Relaxed structures from a DFT study of an O vacancy near the interface of amorphous Al2O3 on amorphous InGaZn4O7

They can include metastable forms and reference structures, such as a clean host or a free molecule. Learned potentials proposed many of the starting structures, and made any amorphous part.

A periodic cell (Al104Ga22In22O309Zn88), relaxed in HSE06:
545
Lattice="11 11 0 -11 11 0 0 0 25.5228" pbc="T T T"
Zn 3.588 4.409 0.017
Al -7.37 12.347 0.017
Al 3.644 12.329 0.035
Zn 3.579 15.371 0.045
O -5.429 14.941 0.125
Zn 0.563 1.342 0.171
O -2.432 7.761 0.163
Zn 0.58 12.356 0.203
O 5.528 14.883 0.168
O -2.434 18.62 0.246
Al -0.302 4.584 0.33
Al -0.319 15.596 0.288
Zn 2.277 17.956 0.325
Zn 2.241 6.982 0.372
Zn -0.475 7.905 0.419
Zn -5.89 8.636 0.36
Zn 5.105 8.633 0.388
Zn -0.461 18.899 0.437
Ga 6.683 11.401 0.534
Ga -4.341 11.507 0.5
In -3.606 16.681 0.509
O 7.033 9.624 0.639
O -3.986 9.737 0.561
In -3.419 5.822 0.662
O -7.78 8.843 0.75
O 3.206 8.837 0.772
O 2.989 5.598 1.416
O 5.977 7.113 1.376
O -4.978 7.205 1.411
Zn -2.375 13.333 1.413
Zn 8.609 13.283 1.411
O 3.014 16.614 1.415
O -7.024 12.88 1.673
O 3.96 12.867 1.691
O -0.56 1.555 1.81
O -0.564 12.584 1.826
O -3.246 15.05 2.011
O -3.224 3.969 2.06
O -0.129 4.476 2.113
O 0.877 7.602 2.092
In -3.239 8.456 2.097
O 6.875 12.337 2.104
O -4.117 12.384 2.101
O -0.144 15.535 2.068
O 0.904 18.622 2.096
In 7.765 8.202 2.217
In -5.278 14.206 2.279
In 5.724 14.18 2.264
Zn -6.521 6.519 2.376
Zn 4.433 6.511 2.395
O -2.346 6.583 2.54
Zn 1.361 5.698 2.571
Zn -8.572 8.925 2.586
Zn 2.372 8.918 2.611
Zn 1.373 16.708 2.55
Zn -0.282 10.925 2.796
Zn 10.692 10.886 2.751
O -1.452 9.369 2.937
O -9.31 10.702 3.018
O 1.678 10.698 3.04
Ga -7.928 11.99 3.033
O -1.438 20.307 2.951
Ga 3.047 11.983 3.051
Zn 0.333 2.791 3.152
Zn 0.293 13.861 3.156
O 4.863 4.871 3.324
O 4.875 15.871 3.307
Zn -0.498 7.707 3.539
In -2.059 4.824 3.633
O -7.178 7.925 3.613
O 3.797 7.922 3.619
O 6.979 9.538 3.612
O -4.034 9.594 3.615
In -2.092 16.051 3.56
Zn -0.331 18.813 3.621
O 2.187 2.461 3.789
O -6.598 11.041 3.84
O 4.396 11.027 3.837
O 2.161 13.479 3.776
Zn 6.308 11.637 3.852
Zn -4.681 11.657 3.859
O 1.957 5.475 4.447
Zn -5.677 8.931 4.448
Zn 5.301 8.946 4.445
O 5.563 13.539 4.356
O -5.414 13.55 4.364
O 1.962 16.508 4.436
Ga -2.357 10.007 4.58
Ga 8.634 9.996 4.575
O -0.83 14.537 4.623
In 3.415 14.884 4.634
O -0.785 3.399 4.684
In 3.428 3.876 4.659
O 10.275 11.168 4.746
Zn -5.239 5.712 4.835
O -0.733 11.174 4.782
Zn -5.225 16.73 4.841
O 0.922 8.387 4.865
O 1.004 19.461 4.936
O -1.033 6.305 5.012
O -1.012 17.432 4.982
Zn 2.609 7.329 5.08
Zn -9.927 10.418 5.086
Zn 2.657 18.33 5.093
Zn 1.008 10.332 5.2
O -3.414 5.021 5.28
O 7.668 11.414 5.339
O -3.393 16.071 5.302
O -3.328 11.408 5.367
O -4.653 7.369 5.557
O 6.33 7.395 5.581
In 0.385 4.836 5.737
Zn -6.74 11.476 5.731
Zn 4.257 11.487 5.722
In 0.364 15.882 5.716
O -2.071 8.621 5.755
Ga -2.875 6.862 5.901
Zn 9.414 12.529 5.928
Ga -2.886 17.922 5.927
O -2.08 19.693 5.851
Zn -1.607 12.505 5.969
O 4.65 4.652 6.089
O 4.635 15.641 6.08
O -5.91 9.748 6.191
O 5.077 9.758 6.196
O -8.596 11.231 6.22
O 2.402 11.245 6.2
In -4.532 14.244 6.183
In 6.446 14.219 6.178
In -0.262 7.94 6.597
In -0.243 19.003 6.63
O 1.81 3.589 6.674
O 1.782 14.611 6.657
O -7.733 7.731 6.872
O 3.238 7.743 6.852
Zn -4.377 10.813 6.922
Zn 6.632 10.809 6.906
O -5.628 12.47 7.021
O 5.373 12.465 7.023
Zn 1.506 12.685 7.018
Zn 1.517 1.665 7.062
O 8.186 13.448 7.139
Zn -5.671 8.145 7.246
Zn 5.31 8.154 7.247
O -2.811 13.463 7.153
O 0.562 6.165 7.419
Zn 2.76 9.606 7.447
O 0.55 17.188 7.414
O 0.73 9.484 7.475
Zn -8.24 9.592 7.463
O -0.306 1.465 7.6
O -0.305 12.477 7.6
O 0.773 20.421 7.643
O -2.255 6.922 7.721
O -2.279 17.922 7.745
Zn 4.691 5.132 7.977
Zn 4.684 16.127 7.968
Zn 2.327 6.798 8.241
O 6.256 15.047 8.181
O -4.738 15.058 8.193
Zn 2.312 17.81 8.253
Zn -1.307 2.861 8.544
Ga 1.974 3.845 8.532
O -5.388 6.758 8.541
O 5.597 6.773 8.548
O -4.242 9.644 8.451
O 6.753 9.667 8.457
Ga 1.964 14.851 8.512
Zn -6.758 12.194 8.583
Zn 4.23 12.193 8.575
Zn -1.29 13.878 8.556
Zn 0.041 10.839 8.651
Zn 0.037 21.847 8.681
Zn -3.691 5.632 8.837
Zn -4.003 13.385 8.811
Zn 6.986 13.369 8.8
Zn -3.684 16.649 8.832
O -7.158 10.312 8.93
O 3.827 10.312 8.924
O -8.44 13.13 8.904
O 2.551 13.135 8.884
Zn -0.749 5.727 8.959
Zn -0.751 16.74 8.957
O 3.119 5.131 9.118
In -2.671 8.52 9.14
In 8.319 8.537 9.137
O 3.114 16.129 9.107
O -2.21 4.475 9.342
O 0.398 4.017 9.423
O 0.396 15.023 9.421
O -2.209 15.484 9.353
O -1.496 10.133 9.698
O 9.497 10.138 9.72
O 2.359 7.747 9.862
O -5.31 12.417 9.937
O 5.676 12.414 9.935
O 2.404 18.717 9.9
Zn -5.298 10.25 10.099
Zn 5.699 10.259 10.102
O -2.434 13.054 10.084
O 8.554 13.051 10.08
O -0.541 7.127 10.276
O -9.824 10.982 10.287
O 1.171 10.974 10.258
O -0.527 18.122 10.289
O -3.456 7.1 10.417
Zn -5.47 7.284 10.403
Zn 5.537 7.29 10.41
O -3.455 18.114 10.422
In -8.149 9.619 10.695
In 2.847 9.621 10.693
Ga -2.431 11.382 10.825
Ga 8.561 11.386 10.84
In -8.846 12.7 10.996
In 2.145 12.702 10.971
Ga -2.577 3.684 11.11
Ga 1.097 7.268 11.072
Ga -2.573 14.69 11.114
Ga 1.108 18.266 11.086
Zn 3.478 5.112 11.237
O -6.23 8.852 11.249
O 4.761 8.855 11.246
Zn 3.472 16.114 11.224
Zn 0.409 4.404 11.388
Zn -0.215 9.975 11.403
O -3.82 10.397 11.373
O 7.168 10.409 11.39
Ga -5.59 13.475 11.403
Ga 5.4 13.479 11.397
O -4.39 14.897 11.369
O 6.605 14.898 11.361
Zn 0.407 15.409 11.388
Zn -0.217 20.978 11.418
O -7.29 14.189 11.507
O 3.7 14.189 11.492
Zn -2.013 6.96 11.732
Zn -2.005 17.967 11.731
O -1.4 4.934 11.848
O -7.505 11.321 11.823
O 3.476 11.325 11.822
O -6.052 6.147 11.948
O -1.399 15.94 11.856
O 4.95 6.151 11.953
O 1.2 8.819 12.048
O 1.713 5.774 12.055
O 1.713 16.767 12.069
O 1.203 19.821 12.055
O 0.733 2.666 12.168
O -1.207 11.43 12.175
O 9.792 11.439 12.183
O 0.729 13.662 12.155
O -1.589 8.655 12.655
O -1.588 19.66 12.664
Zn -4.532 5.3 12.786
Zn -4.526 16.306 12.788
O -2.541 2.641 12.896
O -2.532 13.643 12.898
Zn -6.266 7.855 12.982
Zn 4.733 7.86 12.983
Zn -3.249 9.588 13.028
Zn 7.749 9.589 13.034
Ga -0.811 1.986 13.136
O -5.365 12.635 13.14
O 5.623 12.641 13.138
Ga -0.806 12.978 13.123
Al -6.877 11.538 13.425
Al 4.111 11.541 13.421
O -3 6.24 13.617
O -2.998 17.244 13.622
Zn 0.026 8.583 13.699
Zn 0.029 19.584 13.705
Zn -1.335 5.286 13.801
Zn -1.33 16.291 13.806
O 3.01 7.541 13.887
O 3.014 18.539 13.892
Al 2.012 6.077 14.036
Al 2.016 17.074 14.04
O -4.655 8.33 14.108
O 6.342 8.335 14.108
Ga -3.88 13.426 14.12
Ga 7.116 13.42 14.121
Zn -6.689 14.258 14.084
Zn 4.312 14.254 14.092
Zn 1.568 2.693 14.156
O 2.727 4.434 14.237
O 0.228 6.672 14.239
Zn 1.566 13.703 14.15
O 2.735 15.435 14.245
O 0.234 17.677 14.248
O -6.77 9.991 14.345
O 4.226 9.995 14.344
O -7.81 12.665 14.289
O 3.183 12.667 14.293
O -4.815 15.068 14.344
O 6.189 15.068 14.347
O 0.194 1.253 14.434
O -0.468 3.738 14.404
O 0.193 12.258 14.43
O -0.445 14.748 14.4
O -3.782 10.638 14.617
O 7.212 10.645 14.62
O 1.24 9.636 14.846
O 1.244 20.636 14.855
Al -3.432 7.317 14.977
Al -8.14 8.926 14.954
Al 2.856 8.928 14.951
Al -3.436 18.322 14.979
Al -5.205 9.762 15.255
Al 5.79 9.768 15.257
Al -10.633 11.006 15.571
Al 0.371 11.01 15.565
O -1.963 7.833 15.848
O -3.2 12.889 15.773
O 7.796 12.887 15.777
O -1.973 18.833 15.86
O 4.343 5.688 16.01
O 1.828 6.015 15.994
O -1.282 10.428 15.968
O 9.714 10.424 15.972
Al -2.871 11.182 15.988
Al 8.125 11.179 15.995
O 4.35 16.689 16.02
O 1.833 17.011 16.003
Al -0.24 3.778 16.119
Al 2.962 4.437 16.147
Al 0.194 6.712 16.062
Al -0.23 14.782 16.117
Al -5.107 15.777 16.059
Al 5.898 15.777 16.063
Al 0.201 17.71 16.068
O -4.186 6.375 16.234
O -6.411 14.244 16.166
O 4.594 14.244 16.169
Al 2.968 15.438 16.155
O -4.196 17.376 16.229
O 1.493 3.26 16.266
O 1.5 14.262 16.272
O -0.892 5.424 16.597
O -7.818 8.416 16.599
O 3.179 8.416 16.594
O -5.665 11.163 16.557
O 5.328 11.164 16.566
O -0.891 16.426 16.593
O -4.644 8.896 16.702
O 6.355 8.9 16.7
O -3.603 4.157 16.985
Al -1.268 8.967 16.969
O -3.603 15.159 16.977
Al -1.272 19.965 16.979
O 0.33 8.193 17.07
O -10.097 11.546 17.073
O 0.915 11.545 17.066
Al -6.159 12.779 17.113
Al 4.842 12.784 17.119
O 0.329 19.19 17.076
O -1.148 13.883 17.248
O -1.154 2.881 17.253
Al 3.498 6.494 17.398
Al 3.507 17.492 17.41
Al 1.618 2.004 17.536
Al -2.448 5.362 17.549
Al 1.624 13.003 17.539
Al -3.035 13.541 17.524
Al 7.962 13.537 17.529
Al -2.45 16.368 17.538
O -3.263 11.005 17.729
O 7.734 11.002 17.738
Al -4.578 7.453 17.794
Al 6.413 7.454 17.787
Al 1.92 8.654 17.833
Al 1.92 19.649 17.834
O 3.059 4.731 17.929
O -7.716 12.526 17.939
O 3.075 15.726 17.94
Al -4.917 10.239 17.973
Al 6.079 10.242 17.98
O 3.29 12.534 17.952
O -4.831 13.336 18.207
O 6.17 13.334 18.213
O -5.98 6.566 18.442
O 5.012 6.563 18.429
O -3.22 6.591 18.57
O 2.41 7.193 18.622
O -3.227 17.593 18.561
O 2.414 18.194 18.629
O -1.516 9.43 18.669
O -1.513 20.434 18.68
O -8.793 10.03 18.844
O 2.219 10.035 18.842
O 1.089 2.942 18.929
O 1.096 13.941 18.933
Al -0.807 3.067 19.107
O -1.831 4.571 19.105
O -5 8.818 19.081
O 5.983 8.817 19.074
O -2.206 12.897 19.084
O 8.787 12.892 19.091
Al -0.801 14.075 19.101
O -1.83 15.578 19.095
Al -2.058 11.137 19.234
Al 8.934 11.134 19.25
Al -7.676 11.331 19.245
O -5.917 11.12 19.315
O 5.09 11.122 19.338
Al 3.332 11.338 19.255
Al 2.498 4.188 19.478
Al 2.521 15.181 19.492
Al -5.271 14.1 19.714
Al 5.744 14.092 19.727
O -4.559 15.692 20.05
O -4.547 4.687 20.056
O 1.129 5.288 20.074
Al -5.803 5.929 20.077
Al 5.185 5.935 20.067
O 0.73 8.408 20.144
Al -0.996 8.503 20.062
O -7.071 14.106 20.082
O 3.95 14.1 20.112
O 1.148 16.287 20.076
Al -2.821 16.63 20.139
Al -0.996 19.517 20.08
Al -2.819 5.622 20.154
O 0.73 19.407 20.166
Al 2.022 6.956 20.328
O -0.318 11.246 20.261
O 10.673 11.243 20.275
Al 2.033 17.954 20.336
Al -9.82 10.142 20.427
Al 1.187 10.139 20.424
O -1.67 6.996 20.466
O -1.69 18.016 20.461
O 3.564 5.581 20.624
Al -5.943 8.637 20.566
Al 5.038 8.646 20.559
O -3.24 10.81 20.553
O 7.763 10.799 20.577
O 3.581 16.57 20.639
Al -4.895 11.34 20.843
O -8.55 11.416 20.79
O 2.455 11.414 20.793
O -0.476 3.011 20.949
Al 6.111 11.336 20.875
O -0.467 14.021 20.944
O -7.672 8.326 20.972
O 3.311 8.337 20.968
O -5.121 13.057 21.131
O -5.134 7.151 21.189
O 5.859 7.162 21.175
O 5.911 13.061 21.151
Al 0.564 4.346 21.42
Al 0.586 15.343 21.419
O -1.474 9.184 21.643
Al -0.257 1.412 21.682
O -5.693 9.985 21.653
O 5.31 9.969 21.669
Al -0.242 12.418 21.663
O -1.48 20.185 21.669
Al -6.781 13.614 21.814
Al 4.267 13.622 21.852
O 2.186 3.748 22.029
O -2.622 5.539 22.024
O 2.204 14.751 22.042
O -2.608 16.528 21.997
O 1.833 6.64 22.13
O 1.853 17.633 22.136
Al -1.964 7.289 22.189
Al -2.586 10.482 22.218
Al -1.969 18.278 22.192
Al 8.398 10.467 22.259
O -10.052 10.076 22.369
O 0.959 10.066 22.358
Al 3.277 5.336 22.485
O -1.749 12.118 22.521
Al 3.298 16.327 22.506
Al -8.65 11.313 22.582
Al 2.361 11.313 22.582
O 9.247 12.097 22.559
Al -8.003 8.06 22.739
Al 2.975 8.067 22.737
O -7.045 12.145 22.771
O 3.974 12.138 22.781
O -6.311 15.06 22.771
O 4.727 15.072 22.821
O 1.073 1.614 22.937
O 1.081 12.612 22.924
O -0.197 15.807 22.948
O -0.211 4.808 22.959
O -3.357 7.926 23.006
O 7.648 7.89 23.046
O -4.151 11.316 22.991
O 6.841 11.314 22.998
O 4.208 6.825 23.137
Al -5.011 7.207 23.079
Al 5.966 7.225 23.052
O -6.773 6.818 23.16
Al -2.039 4.578 23.343
O -0.556 7.488 23.267
Al -2.026 15.55 23.296
O -0.553 18.481 23.261
Al -0.376 9.304 23.365
Al 5.084 10.544 23.397
Al -5.92 10.563 23.376
O -3.441 14.353 23.35
O 7.569 14.363 23.418
Al -0.385 20.295 23.371
O -7.731 9.841 23.474
O 3.266 9.839 23.483
Al -3.084 12.641 23.544
Al 0.828 6.353 23.648
Al 7.903 12.641 23.569
Al 0.831 17.352 23.637
Al 1.659 3.268 23.764
Al 1.665 14.257 23.766
O -2.028 9.944 23.886
O 8.954 9.897 23.93
Al -4.97 15.173 23.907
Al 6.052 15.208 24.007
O 2.285 5.087 24.067
O 5.769 8.849 24.097
O -5.233 8.865 24.078
O 2.294 16.084 24.083
O -4.494 16.835 24.097
O -4.449 5.869 24.21
O 1.947 7.861 24.213
O 1.95 18.869 24.203
Al -3.292 8.889 24.543
Al 7.72 8.815 24.612
O -7.961 13.747 24.753
O 3.03 13.72 24.76
Al -8.872 9.568 24.986
Al 2.127 9.566 24.997
O 0.41 3.168 25.091
O -1.915 4.739 25.123
O 0.307 9.53 25.073
O -5.937 11.417 25.072
O 5.072 11.368 25.106
O 0.405 14.168 25.081
O -1.932 15.719 25.07
O 0.306 20.524 25.081
O 8.021 12.418 25.285
O -2.976 12.488 25.269
O 0.354 6.151 25.415
O 0.359 17.16 25.401
O -8.816 11.321 25.481
O 2.186 11.316 25.497
